Relaxed surfaces of Hf9In4N6 (P-3m1)

Miller indices refer to the conventional cell with roughly a = 3.2 Å, c = 33.2 Å. A slab's termination, or an adsorbate's site, needn't be the most stable one. Unless it was free, the lattice is the bulk crystal's, which may come from another functional.

A (0001) slab with H added as an adsorbate (HHf27In12N18), relaxed in RPBE with the first 51 atoms held:
58
Lattice="0 5.6196 0 -4.8667 2.8098 0 0 0 45.7269" pbc="T T F"
In 0 0 6.197
In -1.622 2.81 6.197
In -3.244 5.62 6.197
Hf -1.622 0.937 8.732
Hf -3.244 3.746 8.732
Hf 0 3.746 8.732
N -3.244 1.873 10.08
N 0 1.873 10.08
N -1.622 4.683 10.08
Hf 0 0 11.384
Hf -1.622 2.81 11.384
Hf -3.244 5.62 11.384
N -1.622 0.937 12.676
N -3.244 3.746 12.676
N 0 3.746 12.676
Hf -3.244 1.873 13.995
Hf 0 1.873 13.995
Hf -1.622 4.683 13.995
In 0 0 16.495
In -1.622 2.81 16.495
In -3.244 5.62 16.495
Hf -3.244 1.873 18.993
Hf 0 1.873 18.993
Hf -1.622 4.683 18.993
N -1.622 0.937 20.312
N -3.244 3.746 20.312
N 0 3.746 20.312
Hf 0 0 21.613
Hf -1.622 2.81 21.613
Hf -3.244 5.62 21.613
N -3.244 1.873 22.915
N 0 1.873 22.915
N -1.622 4.683 22.915
Hf -1.622 0.937 24.234
Hf -3.244 3.746 24.234
Hf 0 3.746 24.234
In 0 0 26.732
In -1.622 2.81 26.732
In -3.244 5.62 26.732
Hf -1.622 0.937 29.232
Hf -3.244 3.746 29.232
Hf 0 3.746 29.232
N -3.244 1.873 30.551
N 0 1.873 30.551
N -1.622 4.683 30.551
Hf 0 0 31.843
Hf -1.622 2.81 31.843
Hf -3.244 5.62 31.843
N -1.622 0.937 33.147
N -3.244 3.746 33.147
N 0 3.746 33.147
Hf -3.254 1.879 34.478
Hf 0 1.862 34.478
Hf -1.613 4.688 34.478
In -1.622 2.808 36.926
In -3.245 5.618 36.926
In 0 0.001 37.072
H 0 0 38.822

A (0001) slab with H added as an adsorbate (HHf27In12N18), relaxed in RPBE with the first 51 atoms held:
58
Lattice="0 5.6196 0 -4.8667 2.8098 0 0 0 45.7269" pbc="T T F"
In 0 0 6.197
In -1.622 2.81 6.197
In -3.244 5.62 6.197
Hf -1.622 0.937 8.732
Hf -3.244 3.746 8.732
Hf 0 3.746 8.732
N -3.244 1.873 10.08
N 0 1.873 10.08
N -1.622 4.683 10.08
Hf 0 0 11.384
Hf -1.622 2.81 11.384
Hf -3.244 5.62 11.384
N -1.622 0.937 12.676
N -3.244 3.746 12.676
N 0 3.746 12.676
Hf -3.244 1.873 13.995
Hf 0 1.873 13.995
Hf -1.622 4.683 13.995
In 0 0 16.495
In -1.622 2.81 16.495
In -3.244 5.62 16.495
Hf -3.244 1.873 18.993
Hf 0 1.873 18.993
Hf -1.622 4.683 18.993
N -1.622 0.937 20.312
N -3.244 3.746 20.312
N 0 3.746 20.312
Hf 0 0 21.613
Hf -1.622 2.81 21.613
Hf -3.244 5.62 21.613
N -3.244 1.873 22.915
N 0 1.873 22.915
N -1.622 4.683 22.915
Hf -1.622 0.937 24.234
Hf -3.244 3.746 24.234
Hf 0 3.746 24.234
In 0 0 26.732
In -1.622 2.81 26.732
In -3.244 5.62 26.732
Hf -1.622 0.937 29.232
Hf -3.244 3.746 29.232
Hf 0 3.746 29.232
N -3.244 1.873 30.551
N 0 1.873 30.551
N -1.622 4.683 30.551
Hf 0 0 31.843
Hf -1.622 2.81 31.843
Hf -3.244 5.62 31.843
N -1.622 0.937 33.147
N -3.244 3.746 33.147
N 0 3.746 33.147
Hf -3.251 1.888 34.489
Hf -0.016 1.872 34.489
Hf -1.611 4.677 34.479
In -3.175 5.579 36.904
In -4.809 2.778 37.087
In -1.566 2.776 37.087
H -0.57 4.076 38.322

A (0001) slab with H added as an adsorbate (HHf27In12N18), relaxed in RPBE with the first 51 atoms held:
58
Lattice="0 5.6196 0 -4.8667 2.8098 0 0 0 45.7269" pbc="T T F"
In 0 0 6.197
In -1.622 2.81 6.197
In -3.244 5.62 6.197
Hf -1.622 0.937 8.732
Hf -3.244 3.746 8.732
Hf 0 3.746 8.732
N -3.244 1.873 10.08
N 0 1.873 10.08
N -1.622 4.683 10.08
Hf 0 0 11.384
Hf -1.622 2.81 11.384
Hf -3.244 5.62 11.384
N -1.622 0.937 12.676
N -3.244 3.746 12.676
N 0 3.746 12.676
Hf -3.244 1.873 13.995
Hf 0 1.873 13.995
Hf -1.622 4.683 13.995
In 0 0 16.495
In -1.622 2.81 16.495
In -3.244 5.62 16.495
Hf -3.244 1.873 18.993
Hf 0 1.873 18.993
Hf -1.622 4.683 18.993
N -1.622 0.937 20.312
N -3.244 3.746 20.312
N 0 3.746 20.312
Hf 0 0 21.613
Hf -1.622 2.81 21.613
Hf -3.244 5.62 21.613
N -3.244 1.873 22.915
N 0 1.873 22.915
N -1.622 4.683 22.915
Hf -1.622 0.937 24.234
Hf -3.244 3.746 24.234
Hf 0 3.746 24.234
In 0 0 26.732
In -1.622 2.81 26.732
In -3.244 5.62 26.732
Hf -1.622 0.937 29.232
Hf -3.244 3.746 29.232
Hf 0 3.746 29.232
N -3.244 1.873 30.551
N 0 1.873 30.551
N -1.622 4.683 30.551
Hf 0 0 31.843
Hf -1.622 2.81 31.843
Hf -3.244 5.62 31.843
N -1.622 0.937 33.147
N -3.244 3.746 33.147
N 0 3.746 33.147
Hf -3.224 1.861 34.524
Hf -0.021 1.861 34.524
Hf -1.622 4.707 34.524
H -1.622 0.937 35.513
In -4.758 2.747 37.186
In -1.622 2.935 37.186
In -3.353 5.557 37.186
